Relaxed structures: P63/mmc Er(10-11) on P-6m2 WC(10-11)

5 cells of Er(10-11) on 10 of WC(10-11), with [01-1-1] along [11-2-3]; the film is strained by +0.0% and −2.5% in the plane and +0.9% along its normal. The learned potential PET-MAD placed the film on the substrate, for up to three pairs of terminations. DFT then relaxed up to 6 Å on each side of the interface, with the rest of the substrate held and the rest of the film rigid, and the same atoms of each slab alone.

The interface (C70Er50W70), relaxed in r2SCAN+rVV10:
190
Lattice="-2.9049 7.5774 0 -11.6196 -7.5774 0 0 0 40.32" pbc="T T F"
C -11.622 -4.632 7.457
C -8.717 -4.632 7.457
C -13.075 -0.844 7.457
C -10.17 -0.844 7.457
C -7.265 -0.844 7.457
C -4.36 -0.844 7.457
C -1.455 -0.844 7.457
C -8.717 2.945 7.457
C -5.813 2.945 7.457
C -2.908 2.945 7.457
W -10.165 -6.181 7.743
W -11.618 -2.392 7.743
W -8.713 -2.392 7.743
W -5.808 -2.392 7.743
W -10.165 1.397 7.743
W -7.26 1.397 7.743
W -4.355 1.397 7.743
W -1.45 1.397 7.743
W -5.808 5.185 7.743
W -2.903 5.185 7.743
C -11.62 -6.72 9.299
C -13.073 -2.931 9.299
C -10.168 -2.931 9.299
C -7.263 -2.931 9.299
C -11.62 0.858 9.299
C -8.715 0.858 9.299
C -5.81 0.858 9.299
C -2.905 0.858 9.299
C -7.263 4.646 9.299
C -4.358 4.646 9.299
W -11.62 -4.554 9.592
W -8.716 -4.554 9.592
W -13.073 -0.765 9.592
W -10.168 -0.765 9.592
W -7.263 -0.765 9.592
W -4.358 -0.765 9.592
W -1.453 -0.765 9.592
W -8.716 3.023 9.592
W -5.811 3.023 9.592
W -2.906 3.023 9.592
C -10.169 -5.065 11.195
C -11.621 -1.276 11.195
C -8.716 -1.276 11.195
C -5.811 -1.276 11.195
C -2.906 -1.276 11.195
C -10.169 2.512 11.195
C -7.264 2.513 11.195
C -4.359 2.512 11.195
C -1.454 2.513 11.195
C -2.906 6.301 11.195
W -11.62 -6.676 11.499
W -13.072 -2.887 11.499
W -10.167 -2.887 11.499
W -7.262 -2.887 11.499
W -11.62 0.902 11.499
W -8.715 0.902 11.499
W -5.81 0.901 11.499
W -2.905 0.902 11.499
W -7.262 4.69 11.499
W -4.357 4.69 11.499
C -11.62 -3.396 13.078
C -8.715 -3.396 13.078
C -5.81 -3.396 13.078
C -13.072 0.393 13.078
C -10.167 0.393 13.078
C -7.262 0.393 13.078
C -4.357 0.393 13.078
C -1.453 0.393 13.078
C -5.81 4.182 13.078
C -2.905 4.182 13.078
W -10.167 -5.011 13.391
W -11.62 -1.223 13.391
W -8.715 -1.223 13.391
W -5.81 -1.223 13.391
W -2.905 -1.223 13.391
W -10.167 2.566 13.391
W -7.262 2.566 13.391
W -4.357 2.566 13.391
W -1.452 2.566 13.391
W -2.905 6.355 13.391
C -11.624 -5.513 14.969
C -8.72 -5.508 14.96
C -13.074 -1.729 14.953
C -10.169 -1.722 14.956
C -7.26 -1.725 14.963
C -4.354 -1.732 14.97
C -8.713 2.062 14.955
C -5.803 2.051 14.971
C -2.905 2.054 14.98
C -4.358 5.844 14.96
W -11.622 -3.339 15.263
W -8.719 -3.334 15.266
W -5.809 -3.34 15.264
W -7.257 0.447 15.267
W -4.352 0.441 15.284
W -1.459 0.446 15.272
W -13.074 0.455 15.259
W -10.169 0.456 15.257
W -5.807 4.224 15.265
W -2.904 4.227 15.267
C -10.18 -3.826 16.847
C -7.27 -3.838 16.839
C -11.623 -0.043 16.831
C -8.715 -0.046 16.806
C -7.251 3.719 16.819
C -4.352 3.707 16.828
C -1.453 3.732 16.846
C -2.911 7.524 16.801
C -5.8 -0.074 16.874
C -2.902 -0.073 16.882
W -13.069 -1.674 17.135
W -8.722 2.116 17.141
W -11.626 -5.44 17.181
W -8.732 -5.448 17.156
W -10.179 -1.654 17.151
W -7.27 -1.67 17.166
W -4.355 -1.698 17.185
W -5.799 2.084 17.184
W -2.888 2.092 17.204
W -4.356 5.881 17.154
C -10.215 1.643 18.742
C -7.256 1.589 18.732
C -2.912 5.399 18.727
C -10.166 -5.902 18.773
C -5.833 -2.204 18.772
C -11.623 -2.121 18.764
C -8.717 -2.095 18.751
C -4.312 1.554 18.848
C -5.801 5.346 18.806
W -14.51 -0.018 18.875
W -8.763 0.063 18.93
C -1.428 1.627 18.887
W -4.346 3.75 18.947
W -7.314 -3.791 18.981
W -13.068 -3.739 18.968
W -10.122 -3.711 18.981
W -5.795 -0.074 19.034
W -2.842 -0.083 19.039
W -11.692 0.008 18.965
W -7.301 3.747 18.959
Er -11.217 -5.566 20.974
Er -2.915 2.367 21.026
Er -3.403 6 21.09
Er -8.751 -1.645 21.215
Er -7.168 1.579 21.201
Er -11.867 -2.153 21.274
Er -10.506 1.486 21.263
Er -5.81 4.609 21.352
Er -5.926 -2.919 21.48
Er -4.36 -0.126 21.865
Er -8.552 -3.977 23.785
Er -13.019 0.433 23.824
Er -4.984 2.209 24.024
Er -3.181 5.013 23.999
Er -6.801 -0.887 24.054
Er -1.913 0.503 24.16
Er -11.864 -4.098 24.306
Er -8.424 2.075 24.292
Er -3.817 -2.461 24.41
Er -10.116 -0.997 24.364
Er -6.274 -3.161 26.584
Er -12.665 -1.645 26.584
Er -4.531 -0.13 26.584
Er -10.922 1.386 26.584
Er -2.788 2.901 26.584
Er -11.437 -6.302 27.017
Er -9.694 -3.271 27.017
Er -7.951 -0.24 27.017
Er -6.208 2.791 27.017
Er -4.465 5.822 27.017
Er -12.214 -3.895 29.43
Er -4.08 -2.38 29.43
Er -10.471 -0.864 29.43
Er -2.337 0.651 29.43
Er -8.728 2.167 29.43
Er -9.252 -5.504 29.882
Er -7.509 -2.473 29.882
Er -13.9 -0.957 29.882
Er -5.766 0.558 29.882
Er -4.023 3.589 29.882
Er -11.8 -6.135 32.126
Er -10.057 -3.104 32.126
Er -8.314 -0.073 32.126
Er -6.571 2.958 32.126
Er -4.828 5.989 32.126
Er -5.345 -1.647 32.554
Er -11.736 -0.131 32.554
Er -3.602 1.384 32.554
Er -9.993 2.9 32.554
Er -1.859 4.415 32.554

The strained slab of P63/mmc Er(10-11) alone (Er50), relaxed in r2SCAN+rVV10:
50
Lattice="-2.9049 7.5774 0 -11.6196 -7.5774 0 0 0 25.6" pbc="T T F"
Er -10.696 -4.761 7.303
Er -8.954 -1.729 7.306
Er -0.82 -0.214 7.305
Er -7.21 1.301 7.304
Er -5.467 4.332 7.303
Er -5.915 -3.348 7.688
Er -12.306 -1.833 7.689
Er -4.172 -0.317 7.689
Er -10.563 1.198 7.689
Er -2.429 2.714 7.689
Er -8.459 -3.971 9.866
Er -6.716 -0.94 9.866
Er -13.107 0.575 9.866
Er -4.973 2.091 9.866
Er -3.23 5.122 9.866
Er -11.9 -4.062 10.311
Er -10.157 -1.031 10.313
Er -2.023 0.484 10.312
Er -8.414 1.999 10.311
Er -6.671 5.03 10.311
Er -6.301 -3.173 12.592
Er -12.692 -1.658 12.592
Er -4.558 -0.142 12.592
Er -10.949 1.373 12.592
Er -2.815 2.889 12.592
Er -11.464 -6.314 13.026
Er -9.721 -3.283 13.026
Er -7.978 -0.252 13.026
Er -6.235 2.779 13.026
Er -4.492 5.809 13.026
Er -12.241 -3.907 15.438
Er -4.107 -2.392 15.438
Er -10.498 -0.876 15.438
Er -2.364 0.639 15.438
Er -8.755 2.154 15.438
Er -9.279 -5.516 15.891
Er -7.536 -2.485 15.891
Er -13.927 -0.97 15.891
Er -5.793 0.546 15.891
Er -4.05 3.577 15.891
Er -11.826 -6.147 18.134
Er -10.084 -3.116 18.134
Er -8.341 -0.085 18.134
Er -6.598 2.946 18.134
Er -4.855 5.977 18.134
Er -5.372 -1.659 18.563
Er -11.763 -0.143 18.563
Er -3.629 1.372 18.563
Er -10.02 2.887 18.563
Er -1.886 4.403 18.563
